Relaxed structures from a DFT study of Si substituting for Co at the coincidence interface of Si-terminated CoSi2(111) with Si-terminated 3C-SiC(111)

They can include metastable forms and reference structures, such as a clean host or a free molecule. Learned potentials proposed many of the starting structures, and made any amorphous part.

A periodic cell (Co31Si65), relaxed in r2SCAN:
96
Lattice="10.6311 0 0 0 10.6311 0 0 0 10.6311" pbc="T T T"
Si 1.304 1.336 1.328
Si 9.319 1.337 1.329
Si 1.322 3.995 1.327
Si 3.978 4.011 1.327
Si 6.642 4.013 1.331
Si 9.302 3.992 1.323
Si 1.324 6.645 1.322
Si 3.978 6.629 1.332
Si 6.645 6.626 1.326
Si 9.299 6.648 1.327
Si 1.303 9.304 1.33
Si 9.32 9.303 1.327
Si 3.899 1.419 1.41
Si 6.725 1.417 1.408
Si 3.9 9.222 1.407
Si 6.723 9.223 1.411
Co 2.662 0.004 2.645
Co 7.961 0.005 2.646
Co 5.311 2.656 2.645
Co 5.312 7.986 2.646
Co 10.627 2.665 2.656
Co 2.651 5.32 2.657
Co 7.972 5.32 2.656
Co 10.627 7.975 2.656
Si 1.324 1.336 3.986
Si 3.981 1.336 4.002
Si 6.64 1.338 4.006
Si 9.3 1.331 3.982
Si 1.325 3.991 3.982
Si 3.983 3.995 3.986
Si 6.641 3.992 3.984
Si 9.298 3.992 3.986
Si 1.323 6.65 3.986
Si 3.984 6.646 3.983
Si 6.638 6.648 3.987
Si 9.3 6.647 3.981
Si 1.325 9.305 3.981
Si 3.977 9.305 4.006
Si 6.645 9.303 4.002
Si 9.299 9.309 3.987
Co 5.311 0.004 5.312
Co 10.627 0.005 5.311
Co 2.652 2.665 5.312
Co 7.972 2.664 5.311
Co 5.311 5.32 5.312
Co 10.627 5.32 5.311
Co 2.651 7.976 5.312
Co 7.971 7.975 5.311
Si 1.324 1.331 6.636
Si 3.978 1.337 6.622
Si 6.646 1.335 6.617
Si 9.298 1.335 6.641
Si 1.323 3.993 6.641
Si 3.985 3.992 6.636
Si 6.639 3.994 6.64
Si 9.3 3.99 6.637
Si 1.326 6.648 6.637
Si 3.982 6.648 6.64
Si 6.641 6.645 6.637
Si 9.298 6.649 6.641
Si 1.323 9.309 6.641
Si 3.983 9.302 6.617
Si 6.642 9.304 6.621
Si 9.3 9.305 6.636
Co 2.662 0.004 7.977
Co 7.962 0.005 7.978
Co 5.312 2.654 7.977
Co 10.628 2.665 7.967
Co 2.652 5.32 7.967
Co 7.972 5.32 7.966
Co 5.312 7.984 7.978
Co 10.628 7.975 7.966
Si 3.9 1.417 9.212
Si 6.723 1.417 9.216
Si 3.898 9.223 9.215
Si 6.725 9.221 9.212
Si 1.303 1.337 9.296
Si 9.32 1.336 9.293
Si 1.324 3.992 9.296
Si 3.979 4.013 9.297
Si 6.645 4.011 9.291
Si 9.299 3.995 9.301
Si 1.321 6.647 9.3
Si 3.981 6.627 9.293
Si 6.645 6.628 9.296
Si 9.301 6.645 9.296
Si 1.305 9.302 9.294
Si 9.319 9.304 9.295
Si 5.312 0.004 10.627
Co 10.627 0.004 10.627
Co 2.661 2.654 10.627
Co 7.961 2.655 10.627
Co 5.312 5.32 10.627
Co 10.627 5.32 10.627
Co 2.662 7.984 10.627
Co 7.963 7.986 10.627

A periodic cell (C52Co35Si125), relaxed in r2SCAN with the first 53 atoms held:
212
Lattice="11.2757 0 0 -5.6379 9.765 0 0 0 22.6216" pbc="T T T"
Co 0.56 2.131 0.224
Co 3.724 2.077 0.18
Co 7.621 2.184 0.18
Co 5.58 5.506 0.18
Co -4.067 8.218 0.224
Co 3.518 9.182 0.224
Co -1.726 5.23 0.847
Co 1.977 5.653 0.847
Co -0.24 8.648 0.847
Si 2.005 0.775 1.145
Si 9.608 1.346 1.145
Si 5.312 7.645 1.145
Si 5.624 1.184 1.162
Si 0.259 4.25 1.183
Si 3.857 4.306 1.162
Si 7.444 4.276 1.162
Si -2.081 7.419 1.183
Si 1.834 7.861 1.183
Si 0.004 0 19.827
Si 6.062 1.487 19.945
Si 0.769 2.977 19.949
Si 3.901 3.776 19.945
Si 6.963 4.503 19.945
Si -3.438 7.615 19.949
Si 2.681 8.939 19.949
Si 2.999 0.852 20.002
Si 9.044 2.169 20.002
Si -1.332 5.279 19.962
Si 1.738 5.97 19.962
Si 4.882 6.745 20.002
Si -0.395 8.283 19.962
C -0.994 3.494 20.524
C 2.13 4.197 20.493
C -3.062 5.826 20.493
C 3.115 7.154 20.524
C -2.11 8.883 20.524
C 0.944 9.508 20.493
C 9.593 0.386 20.564
C 1.181 1.268 20.564
C 4.352 2.074 20.629
C 7.309 2.729 20.629
C 5.264 4.963 20.629
C 0.004 6.51 20.604
C 6.151 8.112 20.564
Si 5.642 3.255 22.177
Si 0.004 0 22.281
Si 2.08 3.745 22.298
Si -3.429 6.095 22.298
Si 1.361 9.69 22.298
Si -1.45 3.329 22.35
Si 3.486 6.842 22.35
Si -2.024 9.36 22.35
Si 0.004 6.51 22.529
Si 0.168 2.141 2.625
Si 3.761 2.139 2.611
Si 7.564 2.169 2.604
Si 5.639 5.449 2.606
Si -3.846 8.562 2.624
Si 3.722 8.825 2.62
Si 1.903 5.358 2.99
Si -1.887 5.459 2.995
Si 0.078 8.691 2.99
Co 1.947 0.971 3.416
Co 5.684 1.113 3.429
Co 9.486 1.182 3.404
Co 3.809 4.286 3.437
Co 7.501 4.345 3.421
Co 5.533 7.607 3.405
Co 0 4.298 3.469
Co -1.871 7.649 3.451
Co 1.953 7.571 3.45
Si 7.612 0.052 4.242
Si 5.676 3.248 4.226
Si 7.457 6.537 4.242
Si 3.807 0.025 4.312
Si 1.927 3.163 4.259
Si -1.883 3.261 4.304
Si 0.025 6.507 4.31
Si 3.794 6.468 4.303
Si -5.62 9.761 4.273
Si 5.665 1.06 5.748
Si 9.461 1.09 5.745
Si 7.572 4.33 5.745
Si 5.637 7.616 5.746
Si 1.885 1.052 5.762
Si 0.049 4.332 5.781
Si 3.796 4.356 5.752
Si -1.868 7.593 5.771
Si 1.908 7.604 5.761
Co 5.685 3.244 6.489
Co -3.729 6.499 6.528
Co 1.911 9.754 6.532
Co -1.8 3.257 6.579
Co 1.931 3.263 6.572
Co 0.021 6.514 6.566
Co 3.764 6.534 6.581
Co -1.877 9.736 6.601
Co -5.613 9.763 6.628
Si 3.825 2.158 7.175
Si 7.588 2.167 7.209
Si 5.656 5.426 7.189
Si 1.898 5.468 7.337
Si 0.028 8.672 7.339
Si 0.066 2.155 7.38
Si -1.846 5.416 7.354
Si -3.778 8.625 7.365
Si 3.782 8.704 7.385
Si 5.804 3.253 8.712
Si -1.73 3.24 8.846
Si 1.89 3.408 8.805
Si 7.552 6.41 8.815
Si 0.006 6.519 8.825
Si 3.735 6.599 8.839
Si -1.965 9.56 8.826
Si 1.874 9.76 8.793
Si -5.612 9.743 8.93
Co 7.621 2.168 9.445
Co 5.607 5.361 9.408
Si 3.819 2.122 9.58
Co 0.269 2.186 9.831
Co -1.78 5.356 9.783
Co 1.883 5.542 9.788
Co -3.81 8.48 9.808
Co -0.088 8.671 9.756
Co 3.706 8.812 9.842
Si 5.829 1.099 10.225
Si 7.51 4.335 10.171
Si 0.09 4.352 10.238
Si 3.77 4.406 10.228
Si -1.89 7.476 10.233
Si 1.84 7.694 10.205
Si 9.507 1.259 10.278
Si 5.502 7.457 10.267
Si 1.985 0.867 10.364
Si -1.365 5.288 12.271
Si 1.735 5.944 12.271
Si -3.462 7.619 12.346
Si -0.389 8.298 12.283
Si 0.767 2.966 12.359
Si 2.685 8.943 12.356
Si 2.992 0.792 12.497
Si 6.063 1.495 12.497
Si 9.08 2.197 12.459
Si 3.891 3.785 12.484
Si 6.954 4.503 12.459
Si 4.835 6.771 12.462
Si 11.257 0.004 12.614
C -0.003 6.51 12.925
C -0.937 3.512 13.013
C 2.119 4.213 13.014
C -3.059 5.82 13.001
C 3.062 7.199 13.012
C -2.136 8.812 13.024
C 0.924 9.497 13.01
C 9.531 0.465 13.119
C 1.254 1.27 13.123
C 4.319 2.025 13.07
C 7.363 2.738 13.075
C 5.228 5.011 13.074
C 6.098 8.044 13.109
Si -0.002 6.51 14.849
Si -0.896 3.517 14.91
Si 2.14 4.253 14.918
Si -3.031 5.784 14.91
Si 3.038 7.232 14.909
Si -2.149 8.777 14.916
Si 0.882 9.494 14.919
Si 9.527 0.48 14.994
Si 1.278 1.27 14.998
Si 4.325 2.013 14.964
Si 7.37 2.746 14.964
Si 5.216 5.012 14.961
Si 6.091 8.021 14.987
C 4.779 0.255 15.549
C 8.663 4.016 15.55
C 0.412 4.765 15.519
C -1.72 7.021 15.519
C 1.303 7.741 15.518
C 7.794 0.985 15.573
C -0.467 1.767 15.559
C 2.588 2.52 15.572
C 5.637 3.256 15.568
C 3.467 5.497 15.55
C 6.523 6.264 15.568
C 4.337 8.484 15.555
C -3.881 9.282 15.558
Si -0.465 1.762 17.438
Si 0.416 4.766 17.425
Si -1.719 7.021 17.424
Si 1.304 7.742 17.424
Si 4.345 8.483 17.435
Si -3.881 9.286 17.437
Si 4.76 0.255 17.454
Si 7.794 0.969 17.461
Si 2.579 2.532 17.461
Si 5.639 3.256 17.452
Si 8.676 3.997 17.454
Si 3.479 5.516 17.454
Si 6.541 6.267 17.458
C 0 0.001 17.976
C 0.823 3.014 18.049
C -3.438 7.546 18.049
C 2.618 8.971 18.049
C 3.022 0.797 18.083
C 6.055 1.5 18.063
C 9.075 2.219 18.084
C 3.91 3.772 18.063
C 6.951 4.495 18.062
C -1.306 5.269 18.059
C 1.729 5.998 18.058
C 4.819 6.751 18.083
C -0.42 8.262 18.058

A periodic cell (C52Co35Si125), relaxed in r2SCAN with the first 53 atoms held:
212
Lattice="11.2757 0 0 -5.6379 9.765 0 0 0 22.6216" pbc="T T T"
Co 0.56 2.131 0.224
Co 3.724 2.077 0.18
Co 7.621 2.184 0.18
Co 5.58 5.506 0.18
Co -4.067 8.218 0.224
Co 3.518 9.182 0.224
Co -1.726 5.23 0.847
Co 1.977 5.653 0.847
Co -0.24 8.648 0.847
Si 2.005 0.775 1.145
Si 9.608 1.346 1.145
Si 5.312 7.645 1.145
Si 5.624 1.184 1.162
Si 0.259 4.25 1.183
Si 3.857 4.306 1.162
Si 7.444 4.276 1.162
Si -2.081 7.419 1.183
Si 1.834 7.861 1.183
Si 0.004 0 19.827
Si 6.062 1.487 19.945
Si 0.769 2.977 19.949
Si 3.901 3.776 19.945
Si 6.963 4.503 19.945
Si -3.438 7.615 19.949
Si 2.681 8.939 19.949
Si 2.999 0.852 20.002
Si 9.044 2.169 20.002
Si -1.332 5.279 19.962
Si 1.738 5.97 19.962
Si 4.882 6.745 20.002
Si -0.395 8.283 19.962
C -0.994 3.494 20.524
C 2.13 4.197 20.493
C -3.062 5.826 20.493
C 3.115 7.154 20.524
C -2.11 8.883 20.524
C 0.944 9.508 20.493
C 9.593 0.386 20.564
C 1.181 1.268 20.564
C 4.352 2.074 20.629
C 7.309 2.729 20.629
C 5.264 4.963 20.629
C 0.004 6.51 20.604
C 6.151 8.112 20.564
Si 5.642 3.255 22.177
Si 0.004 0 22.281
Si 2.08 3.745 22.298
Si -3.429 6.095 22.298
Si 1.361 9.69 22.298
Si -1.45 3.329 22.35
Si 3.486 6.842 22.35
Si -2.024 9.36 22.35
Si 0.004 6.51 22.529
Si 0.118 2.168 2.625
Si 3.714 2.175 2.601
Si 7.513 2.205 2.609
Si 5.591 5.478 2.603
Si -3.892 8.584 2.614
Si 3.677 8.851 2.621
Si 1.808 5.424 2.993
Si -1.979 5.509 2.983
Si -0.004 8.763 2.993
Co 1.894 1.006 3.402
Co 5.623 1.182 3.443
Co 9.426 1.218 3.399
Co -0.093 4.342 3.437
Co 3.721 4.346 3.416
Co 7.427 4.382 3.439
Co 5.481 7.635 3.4
Co 1.871 7.634 3.456
Co -1.935 7.689 3.47
Si 11.23 0.039 4.247
Si 7.535 0.106 4.24
Si 1.848 3.214 4.237
Si 5.585 3.313 4.246
Si 7.386 6.578 4.249
Si 3.746 0.078 4.31
Si 9.309 3.303 4.301
Si 3.716 6.527 4.294
Si -0.051 6.551 4.306
Si 1.801 1.127 5.733
Si 9.34 1.152 5.732
Si 3.695 4.418 5.748
Si 5.531 7.664 5.729
Si 5.561 1.158 5.757
Si -0.048 4.384 5.756
Si 7.473 4.402 5.76
Si -1.933 7.645 5.77
Si 1.811 7.662 5.764
Co 7.419 0.06 6.528
Co 1.823 3.313 6.532
Co 5.58 3.343 6.516
Co 3.67 0.03 6.605
Co 11.185 0.066 6.58
Co -1.907 3.313 6.575
Co -0.06 6.559 6.566
Co 3.669 6.596 6.576
Co 7.461 6.591 6.556
Si 3.716 2.243 7.218
Si 7.462 2.245 7.217
Si 5.553 5.506 7.247
Si -3.866 8.75 7.214
Si -1.921 5.464 7.334
Si -0.082 8.714 7.349
Si 3.637 8.77 7.347
Si -0.026 2.243 7.36
Si 1.812 5.488 7.351
Si 3.719 0.096 8.829
Si 7.313 0.074 8.802
Si 11.031 0.137 8.813
Si -1.863 3.295 8.839
Si 1.865 3.381 8.816
Si 5.589 3.404 8.789
Si 7.537 6.473 8.795
Si -0.08 6.556 8.828
Si 3.618 6.658 8.824
Co 3.748 2.259 9.441
Co 7.457 2.255 9.428
Co 5.575 5.631 9.491
Co -1.876 5.405 9.736
Co 0.113 2.206 9.822
Co 1.817 5.572 9.787
Co -0.259 8.671 9.818
Co 3.494 8.909 9.778
Si -4.032 8.739 9.927
Si 5.619 1.196 10.166
Si 0.011 4.385 10.205
Si 3.745 4.401 10.163
Si 7.39 4.395 10.174
Si 1.697 7.727 10.2
Si 2.042 1.226 10.344
Si 9.312 1.347 10.276
Si -2.06 7.505 10.324
Si 5.218 7.662 10.335
Si -1.317 5.24 12.314
Si 1.755 5.929 12.254
Si -0.353 8.304 12.278
Si 2.713 8.942 12.334
Si 0.789 2.923 12.363
Si 3.916 3.758 12.449
Si 3.017 0.792 12.504
Si 6.083 1.476 12.464
Si 9.114 2.166 12.48
Si 6.988 4.472 12.483
Si 4.87 6.737 12.497
Si -3.341 7.511 12.497
Si -5.566 9.702 12.534
C 0.021 6.5 12.927
C -0.9 3.476 13.03
C 2.141 4.189 12.991
C 3.088 7.186 12.999
C 0.959 9.492 13.005
C 9.602 0.42 13.086
C 1.287 1.236 13.135
C 4.349 2.011 13.073
C 7.391 2.708 13.08
C 5.254 4.98 13.074
C -2.998 5.737 13.075
C 6.187 7.975 13.121
C -2.09 8.811 13.056
Si -0.867 3.49 14.925
Si 2.163 4.233 14.906
Si 0.021 6.497 14.852
Si 3.061 7.218 14.9
Si -2.116 8.773 14.942
Si 0.911 9.485 14.912
Si 9.57 0.451 14.967
Si 1.305 1.249 14.996
Si 4.35 2.001 14.965
Si 7.395 2.72 14.968
Si 5.238 4.99 14.968
Si -2.995 5.739 14.961
Si 6.138 7.989 14.996
C 0.436 4.75 15.517
C 3.486 5.481 15.543
C -1.695 7.007 15.533
C 1.326 7.73 15.514
C 4.371 8.459 15.545
C 4.811 0.247 15.56
C 7.831 0.963 15.566
C -0.44 1.742 15.56
C 2.61 2.506 15.571
C 5.661 3.238 15.572
C 8.692 3.979 15.575
C 6.551 6.234 15.586
C -3.853 9.266 15.569
Si -0.45 1.747 17.437
Si 0.431 4.756 17.424
Si -1.702 7.013 17.433
Si 1.319 7.734 17.422
Si 4.362 8.471 17.43
Si -3.867 9.277 17.443
Si 4.779 0.249 17.459
Si 7.814 0.956 17.456
Si 2.593 2.524 17.459
Si 5.653 3.245 17.455
Si 8.692 3.977 17.468
Si 3.49 5.506 17.45
Si 6.555 6.252 17.469
C 0.835 3.005 18.048
C 2.633 8.96 18.046
C -5.625 9.754 17.978
C 3.035 0.791 18.086
C 6.072 1.492 18.064
C 9.09 2.204 18.09
C 3.921 3.765 18.063
C 6.964 4.482 18.069
C -1.293 5.26 18.062
C 1.74 5.991 18.057
C 4.83 6.74 18.084
C -3.426 7.537 18.054
C -0.406 8.256 18.061

A slab (C52Co35Si125, net moment 1 μB), relaxed in r2SCAN with the first 53 atoms held:
212
Lattice="11.2757 0 0 -5.6379 9.765 0 0 0 33.52" pbc="T T F"
Si 0.004 0 13.895
Si 6.061 1.487 14.012
Si 0.769 2.977 14.017
Si 3.901 3.776 14.012
Si 6.963 4.503 14.012
Si -1.332 5.278 14.03
Si 1.738 5.97 14.03
Si -3.438 7.615 14.017
Si -0.395 8.283 14.03
Si 2.681 8.939 14.017
Si 2.999 0.852 14.07
Si 9.044 2.168 14.07
Si 4.882 6.745 14.07
C 9.593 0.386 14.632
C 1.181 1.268 14.632
C -0.994 3.494 14.591
C 2.13 4.197 14.561
C -3.062 5.826 14.561
C 3.115 7.154 14.591
C 6.151 8.112 14.632
C -2.11 8.883 14.591
C 0.944 9.508 14.561
C 4.352 2.074 14.696
C 7.309 2.729 14.696
C 5.264 4.963 14.696
C 0.004 6.51 14.671
Si 5.642 3.255 16.244
Si 0.004 0 16.348
Si -1.45 3.329 16.417
Si 2.08 3.745 16.365
Si -3.429 6.095 16.365
Si 3.485 6.842 16.417
Si -2.024 9.36 16.417
Si 1.361 9.69 16.365
Si 0.004 6.51 16.596
Co 0.56 2.131 16.913
Co 3.724 2.077 16.869
Co 7.621 2.183 16.869
Co 5.58 5.505 16.869
Co -4.067 8.218 16.913
Co 3.518 9.182 16.913
Co -1.726 5.23 17.536
Co 1.977 5.653 17.536
Co -0.24 8.648 17.536
Si 2.005 0.775 17.835
Si 9.608 1.346 17.835
Si 5.312 7.645 17.835
Si 5.624 1.184 17.851
Si 0.259 4.25 17.872
Si 3.857 4.306 17.851
Si 7.444 4.276 17.851
Si -2.081 7.419 17.872
Si 1.834 7.861 17.872
Si 3.037 0.752 6.504
Si 6.074 1.502 6.512
Si 9.109 2.252 6.503
Si 0.878 3.01 6.503
Si 3.914 3.759 6.513
Si 6.946 4.509 6.514
Si -1.297 5.26 6.5
Si 1.74 6.007 6.501
Si 4.777 6.758 6.506
Si -3.461 7.508 6.505
Si -0.428 8.264 6.5
Si 2.599 9.009 6.505
Si -5.638 9.764 6.504
C 9.538 0.496 7.091
C 1.301 1.254 7.091
C 4.338 2.002 7.103
C 7.377 2.755 7.103
C -0.861 3.506 7.087
C 2.179 4.26 7.102
C 5.214 5.01 7.108
C -3.026 5.757 7.104
C 0.007 6.51 7.09
C 3.041 7.258 7.092
C 6.081 8.011 7.092
C -2.161 8.764 7.09
C 0.869 9.514 7.103
Si 9.539 0.494 8.994
Si 1.3 1.259 8.994
Si 4.335 2.005 9.007
Si 7.377 2.75 9.007
Si -0.864 3.506 8.991
Si 2.174 4.265 9.006
Si 5.214 5.011 9.01
Si -3.023 5.756 9.007
Si 0.005 6.51 8.994
Si 3.04 7.258 8.994
Si 6.085 8.012 8.995
Si -2.161 8.765 8.994
Si 0.865 9.511 9.006
C 4.766 0.251 9.623
C 7.804 0.992 9.617
C -0.443 1.754 9.595
C 2.599 2.514 9.616
C 5.641 3.255 9.615
C 8.682 3.998 9.622
C 0.434 4.76 9.608
C 3.479 5.516 9.623
C 6.523 6.261 9.618
C -1.725 7.013 9.61
C 1.305 7.757 9.61
C 4.345 8.502 9.596
C -3.891 9.274 9.596
Si 4.756 0.255 11.525
Si 7.802 0.972 11.515
Si -0.453 1.754 11.487
Si 2.584 2.526 11.515
Si 5.642 3.255 11.508
Si 8.683 3.988 11.525
Si 0.426 4.761 11.507
Si 3.487 5.522 11.525
Si 6.54 6.268 11.516
Si -1.722 7.02 11.508
Si 1.308 7.75 11.508
Si 4.352 8.493 11.488
Si -3.887 9.284 11.487
C 0.004 0 12.04
C 3.019 0.794 12.145
C 6.059 1.499 12.123
C 9.085 2.214 12.145
C 0.829 3.007 12.113
C 3.912 3.772 12.123
C 6.954 4.494 12.123
C -1.302 5.266 12.13
C 1.734 6.001 12.13
C 4.822 6.758 12.146
C -3.442 7.547 12.114
C -0.42 8.263 12.131
C 2.625 8.976 12.113
Si 0.166 2.132 19.313
Si 3.752 2.133 19.286
Si 7.545 2.173 19.299
Si 5.61 5.44 19.3
Si -3.862 8.551 19.314
Si 3.703 8.825 19.316
Si -1.939 5.446 19.688
Si 1.868 5.352 19.686
Si 0.046 8.69 19.688
Co 1.946 0.956 20.085
Co 5.673 1.124 20.12
Co 9.474 1.193 20.085
Co 3.78 4.272 20.121
Co 7.435 4.332 20.14
Co 1.932 7.572 20.148
Co 5.499 7.6 20.085
Co -0.038 4.28 20.162
Co -1.904 7.643 20.169
Si 7.587 0.054 20.94
Si 7.42 6.529 20.943
Si -5.635 9.759 20.924
Si 3.803 0.031 21.021
Si 1.901 3.15 20.96
Si 5.626 3.239 21.007
Si 9.327 3.271 21.004
Si 3.767 6.439 20.996
Si -0.007 6.496 21.008
Si 1.883 1.04 22.425
Si 9.417 1.094 22.44
Si 5.608 7.593 22.439
Si 5.655 1.087 22.458
Si 0.001 4.311 22.501
Si 3.763 4.317 22.456
Si 7.485 4.325 22.492
Si -1.889 7.606 22.506
Si 1.891 7.586 22.481
Co 7.532 0 23.22
Co 7.496 6.514 23.216
Co -5.632 9.758 23.226
Co 3.777 0.021 23.3
Co 1.895 3.21 23.256
Co 5.613 3.231 23.304
Co 9.381 3.252 23.257
Co 0.002 6.5 23.251
Co 3.754 6.475 23.259
Si -0.02 2.156 24.042
Si 3.757 2.157 24.043
Si -1.887 5.426 24.05
Si -3.761 8.667 24.041
Si 3.765 8.661 24.019
Si 7.53 2.157 24.053
Si 1.868 5.41 24.051
Si 5.641 5.426 24.053
Si 0.024 8.658 24.053
Si 1.828 3.264 25.534
Si 0.009 6.501 25.548
Si 3.753 6.509 25.537
Si 7.504 6.505 25.536
Si 1.895 9.748 25.521
Si 5.624 9.746 25.52
Si 9.392 3.237 25.555
Si 5.682 3.27 25.564
Si -1.874 9.697 25.558
Co 0.015 2.168 26.339
Co -1.887 5.418 26.339
Co -3.743 8.675 26.338
Co 3.759 8.669 26.303
Co 7.499 2.169 26.351
Co 1.874 5.379 26.351
Co 5.642 5.394 26.352
Co -0.01 8.674 26.352
Si 3.751 2.156 26.776
Si 9.397 1.073 26.973
Si -0.05 4.349 26.985
Si 7.557 4.352 26.986
Si -1.878 7.54 26.983
Si 1.883 7.574 26.98
Si 5.638 7.585 26.973
Si 1.696 0.966 27.139
Si 5.816 0.967 27.141
Si 3.76 4.533 27.144

A slab (C52Co35Si125, net moment 12.7 μB), relaxed in r2SCAN with the first 53 atoms held:
212
Lattice="11.2757 0 0 -5.6379 9.765 0 0 0 33.52" pbc="T T F"
Si 0.004 0 13.895
Si 6.061 1.487 14.012
Si 0.769 2.977 14.017
Si 3.901 3.776 14.012
Si 6.963 4.503 14.012
Si -1.332 5.278 14.03
Si 1.738 5.97 14.03
Si -3.438 7.615 14.017
Si -0.395 8.283 14.03
Si 2.681 8.939 14.017
Si 2.999 0.852 14.07
Si 9.044 2.168 14.07
Si 4.882 6.745 14.07
C 9.593 0.386 14.632
C 1.181 1.268 14.632
C -0.994 3.494 14.591
C 2.13 4.197 14.561
C -3.062 5.826 14.561
C 3.115 7.154 14.591
C 6.151 8.112 14.632
C -2.11 8.883 14.591
C 0.944 9.508 14.561
C 4.352 2.074 14.696
C 7.309 2.729 14.696
C 5.264 4.963 14.696
C 0.004 6.51 14.671
Si 5.642 3.255 16.244
Si 0.004 0 16.348
Si -1.45 3.329 16.417
Si 2.08 3.745 16.365
Si -3.429 6.095 16.365
Si 3.485 6.842 16.417
Si -2.024 9.36 16.417
Si 1.361 9.69 16.365
Si 0.004 6.51 16.596
Co 0.56 2.131 16.913
Co 3.724 2.077 16.869
Co 7.621 2.183 16.869
Co 5.58 5.505 16.869
Co -4.067 8.218 16.913
Co 3.518 9.182 16.913
Co -1.726 5.23 17.536
Co 1.977 5.653 17.536
Co -0.24 8.648 17.536
Si 2.005 0.775 17.835
Si 9.608 1.346 17.835
Si 5.312 7.645 17.835
Si 5.624 1.184 17.851
Si 0.259 4.25 17.872
Si 3.857 4.306 17.851
Si 7.444 4.276 17.851
Si -2.081 7.419 17.872
Si 1.834 7.861 17.872
Si 0.004 0 6.501
Si 3.041 0.754 6.501
Si 6.074 1.503 6.509
Si 9.109 2.253 6.501
Si 0.873 3.009 6.5
Si 3.909 3.757 6.509
Si 6.944 4.505 6.509
Si -1.298 5.259 6.496
Si 1.739 6.008 6.496
Si 4.776 6.759 6.501
Si -3.462 7.508 6.5
Si -0.428 8.263 6.496
Si 2.602 9.013 6.5
C 9.542 0.498 7.092
C 1.304 1.256 7.092
C 4.339 2.004 7.105
C 7.377 2.752 7.105
C -0.864 3.507 7.09
C 2.174 4.26 7.101
C 5.21 5.009 7.105
C -3.029 5.756 7.101
C 0.004 6.51 7.089
C 3.039 7.259 7.09
C 6.079 8.011 7.092
C -2.162 8.764 7.09
C 0.868 9.514 7.101
Si 9.54 0.494 8.995
Si 1.302 1.26 8.995
Si 4.336 2.006 9.008
Si 7.377 2.749 9.008
Si -0.865 3.507 8.993
Si 2.172 4.265 9.006
Si 5.213 5.011 9.009
Si -3.024 5.755 9.006
Si 0.004 6.51 8.994
Si 3.039 7.259 8.993
Si 6.084 8.011 8.995
Si -2.162 8.764 8.993
Si 0.865 9.51 9.006
C 4.766 0.251 9.621
C 7.805 0.991 9.616
C -0.441 1.755 9.595
C 2.599 2.515 9.616
C 5.642 3.255 9.615
C 8.682 3.999 9.621
C 0.433 4.761 9.608
C 3.478 5.516 9.621
C 6.522 6.26 9.616
C -1.726 7.013 9.608
C 1.304 7.757 9.608
C 4.345 8.502 9.595
C -3.891 9.273 9.595
Si 4.756 0.255 11.525
Si 7.802 0.972 11.515
Si -0.453 1.754 11.487
Si 2.584 2.526 11.515
Si 5.642 3.255 11.508
Si 8.683 3.988 11.525
Si 0.426 4.761 11.507
Si 3.487 5.522 11.525
Si 6.54 6.268 11.515
Si -1.722 7.02 11.507
Si 1.308 7.75 11.507
Si 4.352 8.493 11.487
Si -3.887 9.284 11.487
C 0.004 0 12.039
C 3.019 0.794 12.144
C 6.059 1.499 12.122
C 9.085 2.214 12.144
C 0.83 3.007 12.112
C 3.913 3.772 12.122
C 6.954 4.494 12.122
C -1.302 5.266 12.13
C 1.734 6.001 12.13
C 4.822 6.758 12.144
C -3.442 7.547 12.112
C -0.42 8.263 12.13
C 2.625 8.976 12.112
Si 0.164 2.134 19.314
Si 3.751 2.135 19.287
Si 7.543 2.175 19.299
Si 5.608 5.441 19.3
Si -3.864 8.553 19.314
Si 3.702 8.827 19.316
Si -1.943 5.449 19.688
Si 1.864 5.356 19.686
Si 0.044 8.693 19.688
Co 1.944 0.958 20.084
Co 5.671 1.127 20.121
Co 9.472 1.195 20.084
Co 3.776 4.275 20.121
Co 7.433 4.334 20.14
Co 1.93 7.576 20.148
Co 5.497 7.602 20.084
Co -0.042 4.284 20.159
Co -1.907 7.646 20.169
Si 7.585 0.058 20.94
Si 7.417 6.532 20.943
Si 5.639 9.762 20.924
Si 3.801 0.034 21.022
Si 1.897 3.153 20.959
Si 5.623 3.243 21.007
Si 9.324 3.273 21.004
Si 3.765 6.443 20.996
Si -0.01 6.499 21.008
Si 1.88 1.044 22.425
Si 9.414 1.098 22.44
Si 5.605 7.597 22.439
Si 5.652 1.091 22.458
Si -0.002 4.315 22.5
Si 3.759 4.321 22.455
Si 7.481 4.328 22.492
Si -1.892 7.61 22.506
Si 1.888 7.59 22.482
Co 7.529 0.004 23.221
Co 7.493 6.518 23.216
Co -5.635 9.762 23.226
Co 3.774 0.024 23.3
Co 1.891 3.213 23.255
Co 5.61 3.235 23.304
Co 9.378 3.255 23.257
Co -0.001 6.503 23.25
Co 3.751 6.479 23.259
Si -0.024 2.16 24.042
Si 3.753 2.161 24.041
Si -1.89 5.43 24.049
Si -3.764 8.671 24.041
Si 3.762 8.665 24.02
Si 7.527 2.161 24.054
Si 1.865 5.414 24.051
Si 5.638 5.43 24.054
Si 0.021 8.662 24.053
Si 1.825 3.267 25.534
Si 0.006 6.505 25.548
Si 3.75 6.513 25.538
Si 7.501 6.509 25.536
Si 5.62 9.75 25.52
Si 1.892 9.752 25.521
Si 9.389 3.24 25.555
Si 5.679 3.274 25.565
Si -1.877 9.7 25.558
Co 0.012 2.172 26.34
Co -1.89 5.422 26.339
Co -3.746 8.679 26.339
Co 3.756 8.673 26.304
Co 7.495 2.173 26.353
Co 1.871 5.383 26.351
Co 5.639 5.398 26.353
Co -0.013 8.678 26.352
Si 3.747 2.159 26.775
Si 9.394 1.077 26.974
Si -0.053 4.354 26.985
Si 7.554 4.357 26.986
Si -1.881 7.544 26.984
Si 1.88 7.578 26.98
Si 5.635 7.589 26.974
Si 1.692 0.969 27.14
Si 5.812 0.971 27.141
Si 3.757 4.537 27.144
